Relaxed surfaces of Pd2Be4Au3Rh (Amm2)

Miller indices refer to the conventional cell with roughly a = 4.0 Å, b = 4.0 Å, c = 15.5 Å. A slab's termination, or an adsorbate's site, needn't be the most stable one. Unless it was free, the lattice is the bulk crystal's, which may come from another functional.

A (001) slab (3 Au, 4 Be, 2 Pd and 1 Rh atoms), relaxed in RPBE with the first 2 atoms held:
10
Lattice="4.0515 0 0 0 4.0643 0 0 0 20.1187" pbc="T T F"
Pd 2.026 0 10.064
Pd 0 2.032 10.064
Au 2.026 0 7.086
Au 0 2.032 7.152
Be 0 0 8.617
Be 2.026 2.032 8.617
Be 0 0 11.636
Be 2.026 2.032 11.636
Rh 0 2.032 12.845
Au 2.026 0 13.001

A (001) slab with H added as an adsorbate (6 Au, 8 Be, 1 H, 4 Pd and 2 Rh atoms), relaxed in RPBE with the first 12 atoms held:
21
Lattice="4.0515 4.0643 0 -4.0515 4.0643 0 0 0 20.1187" pbc="T T F"
Au -2.026 4.064 5.836
Au 2.026 4.064 5.836
Au 0 2.032 5.902
Au 0 6.096 5.902
Be 0 0 7.367
Be -2.026 2.032 7.367
Be 2.026 2.032 7.367
Be 0 4.064 7.367
Pd 0 2.032 8.814
Pd -2.026 4.064 8.814
Pd 2.026 4.064 8.814
Pd 0 6.096 8.814
Be -0.001 0.015 10.39
Be -2.01 2.032 10.39
Be 2.011 2.032 10.39
Be -0.001 4.05 10.39
Rh 0 2.032 11.616
Rh 0.001 6.096 11.6
Au -2.027 4.063 11.777
Au 2.024 4.065 11.777
H 0.002 6.096 13.195

A (001) slab with H added as an adsorbate (6 Au, 8 Be, 1 H, 4 Pd and 2 Rh atoms), relaxed in RPBE with the first 12 atoms held:
21
Lattice="4.0515 4.0643 0 -4.0515 4.0643 0 0 0 20.1187" pbc="T T F"
Au -2.026 4.064 5.836
Au 2.026 4.064 5.836
Au 0 2.032 5.902
Au 0 6.096 5.902
Be 0 0 7.367
Be -2.026 2.032 7.367
Be 2.026 2.032 7.367
Be 0 4.064 7.367
Pd 0 2.032 8.814
Pd -2.026 4.064 8.814
Pd 2.026 4.064 8.814
Pd 0 6.096 8.814
Be -4.038 4.058 10.356
Be 0.027 4.102 10.379
Be -2.02 6.082 10.355
Be 1.988 6.068 10.381
Rh 0.058 1.973 11.635
Rh 0.006 6.089 11.608
Au -1.971 4.009 11.79
Au 2.037 4.051 11.763
H 0.964 1.069 12.784
